Relaxed crystal structures

HfCl (R-3m), relaxed in PBE:
{"group": "R-3m", "cell": {"a": 3.396, "c": 29.922}, "sites": [["Hf", "6c", 0, 0, 0.1283], ["Cl", "6c", 0, 0, 0.403]]}

TaS (R-3m), relaxed in PBE:
{"group": "R-3m", "cell": {"a": 3.26, "c": 27.886}, "sites": [["Ta", "6c", 0, 0, 0.1259], ["S", "6c", 0, 0, 0.4027]]}

WN (R-3m), relaxed in PBE:
{"group": "R-3m", "cell": {"a": 3.054, "c": 23.621}, "sites": [["W", "6c", 0, 0, 0.1183], ["N", "6c", 0, 0, 0.413]]}

YCl (R-3m), relaxed in PBE:
{"group": "R-3m", "cell": {"a": 3.761, "c": 30.549}, "sites": [["Y", "6c", 0, 0, 0.1209], ["Cl", "6c", 0, 0, 0.3978]]}

YO (R-3m), relaxed in PBE:
{"group": "R-3m", "cell": {"a": 3.76, "c": 19.23}, "sites": [["Y", "6c", 0, 0, 0.2421], ["O", "6c", 0, 0, 0.1194]]}

LaO (R-3m), relaxed in PBE:
{"group": "R-3m", "cell": {"a": 4.043, "c": 21.143}, "sites": [["La", "6c", 0, 0, 0.2383], ["O", "6c", 0, 0, 0.1224]]}

LaO (P-3m1), relaxed in PBE:
{"group": "P-3m1", "cell": {"a": 4.04, "c": 6.749}, "sites": [["La", "2d", "1/3", "2/3", 0.2738], ["O", "2d", "1/3", "2/3", 0.6374]]}

ScB (R-3m), relaxed in PBE:
{"group": "R-3m", "cell": {"a": 3.168, "c": 19.034}, "sites": [["Sc", "6c", 0, 0, 0.0905], ["B", "6c", 0, 0, 0.3323]]}

PtB (R-3m), relaxed in PBE:
{"group": "R-3m", "cell": {"a": 3.09, "c": 17.126}, "sites": [["Pt", "6c", 0, 0, 0.2635], ["B", "6c", 0, 0, 0.1383]]}

YB (R-3m), relaxed in PBE:
{"group": "R-3m", "cell": {"a": 3.329, "c": 21.426}, "sites": [["Y", "6c", 0, 0, 0.087], ["B", "6c", 0, 0, 0.333]]}

LuB (R-3m), relaxed in PBE:
{"group": "R-3m", "cell": {"a": 3.266, "c": 20.223}, "sites": [["Lu", "6c", 0, 0, 0.0903], ["B", "6c", 0, 0, 0.3327]]}
